Relaxed surfaces of Zr3Te (I-4)

Miller indices refer to the conventional cell with roughly a = 11.4 Å, c = 5.7 Å. A slab's termination, or an adsorbate's site, needn't be the most stable one. Unless it was free, the lattice is the bulk crystal's, which may come from another functional.

A (110) slab with N added as an adsorbate (1 N, 16 Te and 48 Zr atoms), relaxed in RPBE with the first 32 atoms held:
65
Lattice="2.8555 8.1091 0 -11.4221 0 0 0 0 29.6552" pbc="T T F"
Te -7.364 6.157 6.337
Te -1.653 6.157 6.337
Zr -5.595 3.803 6.676
Zr 0.116 3.803 6.676
Zr -4.46 6.669 6.721
Zr 1.251 6.669 6.721
Zr -10.023 0.931 7.102
Zr -4.312 0.931 7.102
Te -7.196 1.459 7.236
Te -1.485 1.459 7.236
Zr -8.76 3.973 8.034
Zr -3.049 3.973 8.034
Zr -8.561 7.247 9.233
Zr -2.85 7.247 9.233
Zr -5.447 5.513 9.357
Zr 0.264 5.513 9.357
Zr -5.496 2.483 9.648
Zr 0.215 2.483 9.648
Zr -8.572 0.768 9.794
Zr -2.861 0.768 9.794
Zr -8.737 4.245 11.079
Zr -3.026 4.245 11.079
Te -6.952 6.672 11.597
Te -1.241 6.672 11.597
Te -7.242 1.976 12.153
Te -1.531 1.976 12.153
Zr -4.099 7.136 12.231
Zr 1.612 7.136 12.231
Zr -10.098 1.318 12.603
Zr -4.387 1.318 12.603
Zr -5.618 4.307 12.787
Zr 0.093 4.307 12.787
Zr -8.475 3.799 14.373
Zr -2.755 3.805 14.375
Zr -7.254 6.798 14.547
Zr -1.537 6.805 14.561
Zr -6.956 0.973 14.93
Zr -1.256 0.981 14.935
Te -4.404 6.134 14.983
Te 1.312 6.131 14.992
Te -9.826 1.444 15.562
Te -4.101 1.454 15.579
Zr -5.884 3.875 16.089
Zr -0.186 3.883 16.118
Zr -0.037 7.322 17.348
Zr -5.72 7.359 17.349
Zr -8.333 5.623 17.449
Zr -2.668 5.66 17.431
Zr -8.305 2.595 17.781
Zr -2.586 2.638 17.816
Zr -0.017 0.86 17.943
Zr -5.707 0.856 17.953
Zr -5.938 4.104 19.103
Zr -0.185 4.198 19.277
Te 1.488 6.706 19.761
Te -4.303 6.664 19.864
Zr -7.107 7.203 20.067
Zr -1.417 7.102 20.196
Zr -7.385 1.446 20.441
Zr -1.703 1.372 20.437
Zr -8.486 4.299 20.438
Zr -2.903 4.293 20.682
Te -10.302 1.928 20.938
Te -4.587 1.86 20.935
N -1.178 5.193 20.932

A (110) slab (16 Te and 48 Zr atoms), relaxed in RPBE with the first 32 atoms held:
64
Lattice="2.8555 8.1091 0 -11.4221 0 0 0 0 29.6552" pbc="T T F"
Te -7.364 6.157 6.337
Te -1.653 6.157 6.337
Zr -5.595 3.803 6.676
Zr 0.116 3.803 6.676
Zr -4.46 6.669 6.721
Zr 1.251 6.669 6.721
Zr -10.023 0.931 7.102
Zr -4.312 0.931 7.102
Te -7.196 1.459 7.236
Te -1.485 1.459 7.236
Zr -8.76 3.973 8.034
Zr -3.049 3.973 8.034
Zr -8.561 7.247 9.233
Zr -2.85 7.247 9.233
Zr -5.447 5.513 9.357
Zr 0.264 5.513 9.357
Zr -5.496 2.483 9.648
Zr 0.215 2.483 9.648
Zr -8.572 0.768 9.794
Zr -2.861 0.768 9.794
Zr -8.737 4.245 11.079
Zr -3.026 4.245 11.079
Te -6.952 6.672 11.597
Te -1.241 6.672 11.597
Te -7.242 1.976 12.153
Te -1.531 1.976 12.153
Zr -4.099 7.136 12.231
Zr 1.612 7.136 12.231
Zr -10.098 1.318 12.603
Zr -4.387 1.318 12.603
Zr -5.618 4.307 12.787
Zr 0.093 4.307 12.787
Zr -8.47 3.802 14.372
Zr -2.759 3.802 14.372
Zr -7.237 6.791 14.555
Zr -1.525 6.79 14.554
Zr -6.956 0.974 14.925
Zr -1.246 0.975 14.925
Te -4.383 6.134 15.003
Te 1.328 6.134 15.004
Te -9.808 1.438 15.559
Te -4.097 1.439 15.559
Zr -5.878 3.866 16.078
Zr -0.167 3.865 16.08
Zr -5.712 7.344 17.365
Zr -0.001 7.344 17.366
Zr -8.345 5.627 17.508
Zr -2.635 5.626 17.507
Zr -8.303 2.596 17.799
Zr -2.593 2.595 17.803
Zr -5.701 0.859 17.925
Zr 0.012 0.864 17.926
Zr -5.902 4.139 19.123
Zr -0.19 4.136 19.124
Te -4.337 6.651 19.921
Te 1.375 6.651 19.923
Zr -7.163 7.18 20.058
Zr -1.451 7.176 20.056
Zr -7.308 1.443 20.432
Zr -1.594 1.442 20.434
Zr -8.445 4.309 20.48
Zr -2.733 4.309 20.484
Te -10.212 1.954 20.815
Te -4.499 1.953 20.802

A (110) slab with N added as an adsorbate (1 N, 16 Te and 48 Zr atoms), relaxed in RPBE with the first 32 atoms held:
65
Lattice="2.8555 8.1091 0 -11.4221 0 0 0 0 29.6552" pbc="T T F"
Te -7.364 6.157 6.337
Te -1.653 6.157 6.337
Zr -5.595 3.803 6.676
Zr 0.116 3.803 6.676
Zr -4.46 6.669 6.721
Zr 1.251 6.669 6.721
Zr -10.023 0.931 7.102
Zr -4.312 0.931 7.102
Te -7.196 1.459 7.236
Te -1.485 1.459 7.236
Zr -8.76 3.973 8.034
Zr -3.049 3.973 8.034
Zr -8.561 7.247 9.233
Zr -2.85 7.247 9.233
Zr -5.447 5.513 9.357
Zr 0.264 5.513 9.357
Zr -5.496 2.483 9.648
Zr 0.215 2.483 9.648
Zr -8.572 0.768 9.794
Zr -2.861 0.768 9.794
Zr -8.737 4.245 11.079
Zr -3.026 4.245 11.079
Te -6.952 6.672 11.597
Te -1.241 6.672 11.597
Te -7.242 1.976 12.153
Te -1.531 1.976 12.153
Zr -4.099 7.136 12.231
Zr 1.612 7.136 12.231
Zr -10.098 1.318 12.603
Zr -4.387 1.318 12.603
Zr -5.618 4.307 12.787
Zr 0.093 4.307 12.787
Zr -8.499 3.813 14.33
Zr -2.796 3.798 14.357
Zr -7.262 6.706 14.495
Zr -1.521 6.713 14.467
Zr -7.034 1.006 14.954
Zr -1.334 1.006 14.96
Te -4.457 6.176 14.986
Te 1.268 6.173 15.051
Te -9.936 1.342 15.536
Te -4.222 1.318 15.586
Zr -5.786 3.96 16.372
Zr -0.105 3.98 16.419
Zr -2.663 5.9 17.245
Zr -8.39 5.766 17.357
Zr -8.336 2.606 17.475
Zr -2.635 2.603 17.499
Zr -5.661 7.299 17.911
Zr 0.112 7.291 17.967
Zr 0.147 1.221 18.212
Zr -5.781 1.284 18.209
Zr -4.289 4.563 19.302
Zr -9.88 4.159 19.499
Zr -1.235 4.479 19.49
N -2.833 3.098 19.635
Zr -7.016 4.187 19.663
Zr -2.726 7.16 20.038
Zr -8.434 7.072 20.066
Zr -8.452 1.365 20.193
Zr -2.651 1.318 20.438
Te -5.59 6.596 21.013
Te 0.173 6.51 21.073
Te -5.655 1.919 21.227
Te 0.196 1.947 21.189

A (110) slab with Te2 beyond the crystal's formula (8 Te and 18 Zr atoms), relaxed in r2SCAN:
26
Lattice="5.6647 0 0 2.8324 8.0549 0 0 0 26.9899" pbc="T T F"
Te 4.597 6.678 7.356
Te 4.107 2.029 7.826
Zr 7.427 7.044 8.277
Zr 1.279 1.356 8.552
Zr 5.576 4.331 8.966
Zr 2.834 3.805 10.215
Zr 4.141 6.783 10.377
Zr 4.333 1.049 10.644
Te 6.954 6.152 10.979
Te 1.505 1.432 11.428
Zr 5.415 3.862 12.005
Zr 5.54 7.299 13.276
Zr 3 5.519 13.367
Zr 3 2.536 13.623
Zr 5.54 0.756 13.714
Zr 5.415 4.193 14.985
Te 7.169 6.622 15.562
Te 1.289 1.903 16.011
Zr 4.333 7.006 16.345
Zr 4.141 1.272 16.613
Zr 2.834 4.25 16.775
Zr 5.576 3.724 18.024
Zr 6.944 6.699 18.437
Zr 1.762 1.011 18.713
Te 4.107 6.026 19.163
Te 4.597 1.377 19.634

A (110) slab with Te4Zr2 beyond the crystal's formula (16 Te and 38 Zr atoms), relaxed in r2SCAN:
54
Lattice="5.6647 0 0 0 16.1098 0 0 0 28.1229" pbc="T T F"
Te 1.717 6.467 7.918
Te 4.666 14.504 7.875
Te 1.761 1.648 8.046
Te 4.573 9.801 8.035
Zr 0.021 4.063 8.314
Zr 1.839 14.834 8.834
Zr 4.473 6.919 8.898
Zr 4.524 1.179 8.989
Zr 1.717 9.358 8.995
Zr 5.485 12.202 9.545
Zr 2.82 4.077 9.57
Zr 2.686 11.932 10.841
Zr 1.249 6.739 10.866
Zr 4.05 14.871 10.923
Zr 1.347 1.157 11.011
Zr 4.132 9.18 11.016
Zr 5.616 3.944 11.159
Te 1.177 14.3 11.563
Te 4.019 6.291 11.691
Te 4.154 1.517 11.888
Te 1.299 9.505 11.862
Zr 5.292 11.971 12.564
Zr 2.503 3.943 12.728
Zr 2.84 13.603 13.917
Zr 5.404 15.374 13.887
Zr 2.508 7.359 13.957
Zr 5.659 5.522 14.071
Zr 2.827 10.588 14.052
Zr 2.572 0.735 14.235
Zr 0.008 2.506 14.206
Zr 5.34 8.751 14.166
Zr 5.335 12.167 15.395
Zr 2.459 4.139 15.559
Te 1.322 14.593 16.235
Te 4.131 6.605 16.261
Te 1.187 9.819 16.431
Te 4.009 1.809 16.56
Zr 2.784 12.166 16.964
Zr 1.3 6.93 17.107
Zr 4.179 14.953 17.112
Zr 1.217 1.239 17.2
Zr 5.518 4.178 17.282
Zr 4.082 9.371 17.257
Zr 2.653 3.908 18.578
Zr 5.653 12.033 18.553
Zr 4.55 6.752 19.128
Zr 1.691 14.931 19.133
Zr 1.641 9.191 19.225
Zr 4.671 1.276 19.288
Zr 2.853 12.047 19.809
Te 1.74 6.309 20.088
Te 4.594 14.462 20.077
Te 1.833 1.606 20.248
Te 4.55 9.643 20.205

A (110) slab with Te5Zr beyond the crystal's formula (16 Te and 34 Zr atoms), relaxed in r2SCAN:
50
Lattice="5.6647 0 0 0 16.1098 0 0 0 26.9899" pbc="T T F"
Te 4.587 6.704 7.353
Te 1.647 14.74 7.543
Te 4.072 2.065 7.95
Te 1.193 10.126 7.905
Zr 1.755 7.062 8.277
Zr 1.228 1.291 8.556
Zr 4.049 9.408 8.573
Zr 2.729 12.379 8.874
Zr 5.6 4.371 8.951
Zr 2.891 3.78 10.288
Zr 0.059 11.804 10.275
Zr 4.177 6.752 10.382
Zr 1.31 14.822 10.432
Zr 4.386 1.019 10.7
Zr 1.526 9.062 10.677
Te 4.148 14.198 10.806
Te 1.326 6.121 10.974
Te 1.545 1.421 11.418
Te 4.355 9.47 11.435
Zr 5.436 3.851 12.019
Zr 2.611 11.957 11.976
Zr 5.582 7.293 13.263
Zr 0.175 13.593 13.326
Zr 2.777 15.313 13.259
Zr 3.042 5.521 13.372
Zr 0.209 10.589 13.617
Zr 5.609 0.797 13.731
Zr 3.008 2.517 13.664
Zr 2.75 8.817 13.727
Zr 5.444 4.153 15.014
Zr 2.603 12.259 14.971
Te 1.523 6.64 15.555
Te 4.377 14.689 15.571
Te 4.159 9.989 16.016
Te 1.316 1.912 16.184
Zr 4.358 7.048 16.313
Zr 1.554 15.091 16.29
Zr 4.143 1.287 16.558
Zr 1.345 9.358 16.608
Zr 2.892 4.306 16.715
Zr 0.058 12.33 16.701
Zr 2.767 11.739 18.039
Zr 5.561 3.731 18.116
Zr 1.216 6.702 18.417
Zr 4.06 14.819 18.434
Zr 4.588 9.048 18.713
Te 1.24 14.045 19.04
Te 4.025 5.984 19.085
Te 4.479 1.37 19.447
Te 1.754 9.405 19.637

A (110) slab with Te4 beyond the crystal's formula (16 Te and 36 Zr atoms), relaxed in r2SCAN:
52
Lattice="5.6647 0 0 0 16.1098 0 0 0 28.1229" pbc="T T F"
Te 1.65 6.694 7.818
Zr 5.518 4.39 8.085
Te 4.441 14.733 8.068
Te 4.009 10.126 8.421
Te 1.364 1.904 8.534
Zr 4.431 7.056 8.876
Zr 4.196 1.31 9.103
Zr 1.189 9.436 9.169
Zr 2.819 4.306 9.429
Zr 5.559 12.376 9.38
Zr 1.28 6.73 10.845
Zr 2.889 11.779 10.807
Zr 0.088 3.818 10.964
Zr 4.155 14.845 10.96
Zr 4.349 9.037 11.216
Zr 1.566 0.976 11.338
Te 1.321 14.171 11.314
Te 4.09 6.118 11.582
Te 4.39 1.43 12
Te 1.517 9.433 12.008
Zr 5.444 11.929 12.497
Zr 2.632 3.846 12.669
Zr 2.713 7.291 13.828
Zr 3.005 13.59 13.847
Zr 5.613 15.292 13.791
Zr 0.207 5.52 13.974
Zr 3.039 10.59 14.149
Zr 2.78 0.818 14.332
Zr 0.172 2.52 14.276
Zr 5.545 8.819 14.295
Zr 5.464 12.264 15.454
Zr 2.612 4.181 15.626
Te 4.35 6.676 16.115
Te 1.558 14.68 16.123
Te 1.257 9.992 16.541
Te 4.153 1.939 16.809
Zr 4.399 15.134 16.785
Zr 1.516 7.073 16.906
Zr 1.323 1.265 17.163
Zr 2.92 12.292 17.159
Zr 0.056 4.33 17.316
Zr 4.112 9.38 17.278
Zr 2.727 3.734 18.742
Zr 5.651 11.804 18.693
Zr 4.021 6.673 18.954
Zr 1.364 14.8 19.02
Zr 1.598 9.054 19.247
Te 4.197 14.206 19.589
Te 1.176 5.984 19.701
Zr 2.685 11.72 20.038
Te 1.608 1.377 20.055
Te 4.482 9.416 20.305

A (110) slab with CO added as an adsorbate (1 C, 1 O, 16 Te and 48 Zr atoms), relaxed in RPBE with the first 32 atoms held:
66
Lattice="2.8555 8.1091 0 -11.4221 0 0 0 0 29.6552" pbc="T T F"
Te -7.364 6.157 6.337
Te -1.653 6.157 6.337
Zr -5.595 3.803 6.676
Zr 0.116 3.803 6.676
Zr -4.46 6.669 6.721
Zr 1.251 6.669 6.721
Zr -10.023 0.931 7.102
Zr -4.312 0.931 7.102
Te -7.196 1.459 7.236
Te -1.485 1.459 7.236
Zr -8.76 3.973 8.034
Zr -3.049 3.973 8.034
Zr -8.561 7.247 9.233
Zr -2.85 7.247 9.233
Zr -5.447 5.513 9.357
Zr 0.264 5.513 9.357
Zr -5.496 2.483 9.648
Zr 0.215 2.483 9.648
Zr -8.572 0.768 9.794
Zr -2.861 0.768 9.794
Zr -8.737 4.245 11.079
Zr -3.026 4.245 11.079
Te -6.952 6.672 11.597
Te -1.241 6.672 11.597
Te -7.242 1.976 12.153
Te -1.531 1.976 12.153
Zr -4.099 7.136 12.231
Zr 1.612 7.136 12.231
Zr -10.098 1.318 12.603
Zr -4.387 1.318 12.603
Zr -5.618 4.307 12.787
Zr 0.093 4.307 12.787
Zr -8.475 3.804 14.379
Zr -2.761 3.801 14.368
Zr -1.539 6.797 14.545
Zr -7.254 6.787 14.554
Zr -6.966 0.975 14.939
Zr -1.256 0.984 14.926
Te -4.399 6.132 14.992
Te 1.313 6.142 14.998
Te -9.824 1.435 15.568
Te -4.12 1.443 15.558
Zr -5.9 3.871 16.101
Zr -0.163 3.874 16.101
Zr -2.62 5.639 17.438
Zr -5.75 7.329 17.35
Zr -0.017 7.372 17.355
Zr -8.359 5.641 17.466
Zr -2.581 2.612 17.739
Zr -8.293 2.577 17.804
Zr -5.682 0.897 17.995
Zr 0.019 0.89 17.978
Zr -0.297 4.139 19.145
Zr -5.855 4.192 19.226
Te -4.217 6.754 19.732
Te 1.417 6.725 19.808
Zr -1.395 7.15 20.108
Zr -7.072 7.128 20.205
Zr -1.753 1.451 20.428
Zr -2.907 4.27 20.435
Zr -7.442 1.401 20.467
Zr -8.707 4.235 20.479
Te -10.375 1.874 20.957
C -6.697 4.951 20.982
Te -4.617 1.822 21.072
O -7.532 5.577 21.831

A (110) slab with CO added as an adsorbate (1 C, 1 O, 16 Te and 48 Zr atoms), relaxed in RPBE with the first 32 atoms held:
66
Lattice="2.8555 8.1091 0 -11.4221 0 0 0 0 29.6552" pbc="T T F"
Te -7.364 6.157 6.337
Te -1.653 6.157 6.337
Zr -5.595 3.803 6.676
Zr 0.116 3.803 6.676
Zr -4.46 6.669 6.721
Zr 1.251 6.669 6.721
Zr -10.023 0.931 7.102
Zr -4.312 0.931 7.102
Te -7.196 1.459 7.236
Te -1.485 1.459 7.236
Zr -8.76 3.973 8.034
Zr -3.049 3.973 8.034
Zr -8.561 7.247 9.233
Zr -2.85 7.247 9.233
Zr -5.447 5.513 9.357
Zr 0.264 5.513 9.357
Zr -5.496 2.483 9.648
Zr 0.215 2.483 9.648
Zr -8.572 0.768 9.794
Zr -2.861 0.768 9.794
Zr -8.737 4.245 11.079
Zr -3.026 4.245 11.079
Te -6.952 6.672 11.597
Te -1.241 6.672 11.597
Te -7.242 1.976 12.153
Te -1.531 1.976 12.153
Zr -4.099 7.136 12.231
Zr 1.612 7.136 12.231
Zr -10.098 1.318 12.603
Zr -4.387 1.318 12.603
Zr -5.618 4.307 12.787
Zr 0.093 4.307 12.787
Zr -8.468 3.798 14.371
Zr -2.759 3.798 14.371
Zr -1.528 6.792 14.547
Zr -7.237 6.791 14.558
Zr -6.956 0.971 14.917
Zr -1.251 0.973 14.917
Te -4.389 6.125 14.998
Te 1.331 6.131 15.009
Te -9.809 1.442 15.567
Te -4.107 1.439 15.566
Zr -5.888 3.866 16.11
Zr -0.177 3.872 16.082
Zr -5.734 7.313 17.35
Zr -0.008 7.345 17.359
Zr -8.33 5.623 17.519
Zr -2.623 5.618 17.482
Zr -8.328 2.593 17.828
Zr -2.612 2.6 17.809
Zr -0.036 0.84 17.894
Zr -5.749 0.857 17.923
Zr -5.906 4.128 19.142
Zr -0.195 4.164 19.086
Te -4.269 6.669 19.827
Te 1.426 6.663 19.882
Zr -1.405 7.212 20.056
Zr -7.102 7.122 20.277
Zr -1.569 1.473 20.439
Zr -7.257 1.431 20.463
Zr -2.714 4.311 20.486
Te -10.152 1.982 20.634
Te -4.465 1.963 20.829
Zr -8.404 4.392 20.808
C -7.153 5.87 21.98
O -7.518 4.944 22.758

A (110) slab with OH added as an adsorbate (1 H, 1 O, 16 Te and 48 Zr atoms), relaxed in RPBE with the first 32 atoms held:
66
Lattice="2.8555 8.1091 0 -11.4221 0 0 0 0 29.6552" pbc="T T F"
Te -7.364 6.157 6.337
Te -1.653 6.157 6.337
Zr -5.595 3.803 6.676
Zr 0.116 3.803 6.676
Zr -4.46 6.669 6.721
Zr 1.251 6.669 6.721
Zr -10.023 0.931 7.102
Zr -4.312 0.931 7.102
Te -7.196 1.459 7.236
Te -1.485 1.459 7.236
Zr -8.76 3.973 8.034
Zr -3.049 3.973 8.034
Zr -8.561 7.247 9.233
Zr -2.85 7.247 9.233
Zr -5.447 5.513 9.357
Zr 0.264 5.513 9.357
Zr -5.496 2.483 9.648
Zr 0.215 2.483 9.648
Zr -8.572 0.768 9.794
Zr -2.861 0.768 9.794
Zr -8.737 4.245 11.079
Zr -3.026 4.245 11.079
Te -6.952 6.672 11.597
Te -1.241 6.672 11.597
Te -7.242 1.976 12.153
Te -1.531 1.976 12.153
Zr -4.099 7.136 12.231
Zr 1.612 7.136 12.231
Zr -10.098 1.318 12.603
Zr -4.387 1.318 12.603
Zr -5.618 4.307 12.787
Zr 0.093 4.307 12.787
Zr -8.472 3.801 14.374
Zr -2.756 3.801 14.37
Zr -1.523 6.793 14.55
Zr -7.233 6.793 14.567
Zr -6.954 0.972 14.922
Zr -1.245 0.977 14.912
Te -4.382 6.13 15.005
Te 1.336 6.136 15.005
Te -9.804 1.442 15.567
Te -4.098 1.445 15.557
Zr -5.889 3.87 16.1
Zr -0.169 3.876 16.069
Zr 0.01 7.354 17.348
Zr -5.717 7.319 17.379
Zr -8.319 5.616 17.52
Zr -2.64 5.627 17.511
Zr -8.324 2.58 17.834
Zr -2.601 2.604 17.805
Zr -0.007 0.799 17.899
Zr -5.718 0.86 17.912
Zr -5.875 4.067 19.082
Zr -0.163 4.176 19.083
Te -4.329 6.632 19.924
Te 1.429 6.682 19.857
Zr -1.422 7.173 20.035
Zr -7.135 7.278 20.27
Zr -1.528 1.456 20.415
Zr -7.25 1.443 20.46
Zr -2.682 4.321 20.484
Te -10.132 2.052 20.69
Zr -8.356 4.38 20.665
Te -4.427 1.937 20.786
O -7.438 5.838 21.971
H -6.601 5.521 22.356

A (110) slab with OH added as an adsorbate (1 H, 1 O, 16 Te and 48 Zr atoms), relaxed in RPBE with the first 32 atoms held:
66
Lattice="2.8555 8.1091 0 -11.4221 0 0 0 0 29.6552" pbc="T T F"
Te -7.364 6.157 6.337
Te -1.653 6.157 6.337
Zr -5.595 3.803 6.676
Zr 0.116 3.803 6.676
Zr -4.46 6.669 6.721
Zr 1.251 6.669 6.721
Zr -10.023 0.931 7.102
Zr -4.312 0.931 7.102
Te -7.196 1.459 7.236
Te -1.485 1.459 7.236
Zr -8.76 3.973 8.034
Zr -3.049 3.973 8.034
Zr -8.561 7.247 9.233
Zr -2.85 7.247 9.233
Zr -5.447 5.513 9.357
Zr 0.264 5.513 9.357
Zr -5.496 2.483 9.648
Zr 0.215 2.483 9.648
Zr -8.572 0.768 9.794
Zr -2.861 0.768 9.794
Zr -8.737 4.245 11.079
Zr -3.026 4.245 11.079
Te -6.952 6.672 11.597
Te -1.241 6.672 11.597
Te -7.242 1.976 12.153
Te -1.531 1.976 12.153
Zr -4.099 7.136 12.231
Zr 1.612 7.136 12.231
Zr -10.098 1.318 12.603
Zr -4.387 1.318 12.603
Zr -5.618 4.307 12.787
Zr 0.093 4.307 12.787
Zr -8.467 3.809 14.374
Zr -2.759 3.801 14.373
Zr -7.238 6.798 14.558
Zr -1.531 6.796 14.555
Zr -6.959 0.978 14.919
Zr -1.254 0.973 14.922
Te -4.39 6.128 15
Te 1.325 6.135 15.009
Te -4.107 1.444 15.564
Te -9.81 1.459 15.553
Zr -5.902 3.875 16.111
Zr -0.183 3.878 16.088
Zr -5.727 7.336 17.356
Zr -0.009 7.337 17.372
Zr -8.342 5.634 17.506
Zr -2.642 5.633 17.501
Zr -8.344 2.584 17.838
Zr -2.622 2.601 17.813
Zr -5.727 0.875 17.924
Zr 0.004 0.875 17.901
Zr -5.936 4.146 19.149
Zr -0.217 4.178 19.085
Te 1.396 6.6 19.943
Te -4.329 6.661 19.905
Zr -7.157 7.229 20.041
Zr -1.441 7.192 20.061
Zr -1.581 1.43 20.413
Zr -7.288 1.452 20.455
Zr -2.727 4.312 20.484
Te -10.171 2.046 20.631
Te -4.477 1.956 20.8
Zr -8.329 4.404 20.958
O -7.765 4.655 22.83
H -7.036 4.631 23.461

A (110) slab with OH added as an adsorbate (1 H, 1 O, 16 Te and 48 Zr atoms), relaxed in RPBE with the first 32 atoms held:
66
Lattice="2.8555 8.1091 0 -11.4221 0 0 0 0 29.6552" pbc="T T F"
Te -7.364 6.157 6.337
Te -1.653 6.157 6.337
Zr -5.595 3.803 6.676
Zr 0.116 3.803 6.676
Zr -4.46 6.669 6.721
Zr 1.251 6.669 6.721
Zr -10.023 0.931 7.102
Zr -4.312 0.931 7.102
Te -7.196 1.459 7.236
Te -1.485 1.459 7.236
Zr -8.76 3.973 8.034
Zr -3.049 3.973 8.034
Zr -8.561 7.247 9.233
Zr -2.85 7.247 9.233
Zr -5.447 5.513 9.357
Zr 0.264 5.513 9.357
Zr -5.496 2.483 9.648
Zr 0.215 2.483 9.648
Zr -8.572 0.768 9.794
Zr -2.861 0.768 9.794
Zr -8.737 4.245 11.079
Zr -3.026 4.245 11.079
Te -6.952 6.672 11.597
Te -1.241 6.672 11.597
Te -7.242 1.976 12.153
Te -1.531 1.976 12.153
Zr -4.099 7.136 12.231
Zr 1.612 7.136 12.231
Zr -10.098 1.318 12.603
Zr -4.387 1.318 12.603
Zr -5.618 4.307 12.787
Zr 0.093 4.307 12.787
Zr -8.501 3.797 14.335
Zr -2.792 3.795 14.341
Zr -7.246 6.698 14.485
Zr -1.533 6.691 14.483
Zr -7.02 0.997 14.939
Zr -1.309 0.997 14.948
Te -4.443 6.17 15.018
Te 1.274 6.169 15.022
Te -9.916 1.32 15.555
Te -4.203 1.309 15.556
Zr -5.779 3.962 16.389
Zr -0.063 3.96 16.386
Zr -8.379 5.776 17.318
Zr -2.648 5.78 17.285
Zr -8.291 2.615 17.457
Zr -2.58 2.576 17.482
Zr -5.59 7.218 17.921
Zr 0.117 7.252 17.896
Zr 0.077 1.24 18.21
Zr -5.63 1.282 18.204
Zr -9.835 4.214 19.477
Zr -4.085 4.25 19.498
Zr -1.244 4.256 19.541
Zr -6.939 4.27 19.551
Zr -8.38 7.067 20.048
Zr -2.667 7.139 19.971
Zr -8.378 1.352 20.159
Zr -2.681 1.398 20.261
Te -5.505 6.545 20.964
Te 0.184 6.563 20.958
Te -5.653 1.919 21.177
Te 0.311 1.912 21.159
O -2.685 3.429 21.157
H -2.713 3.642 22.103
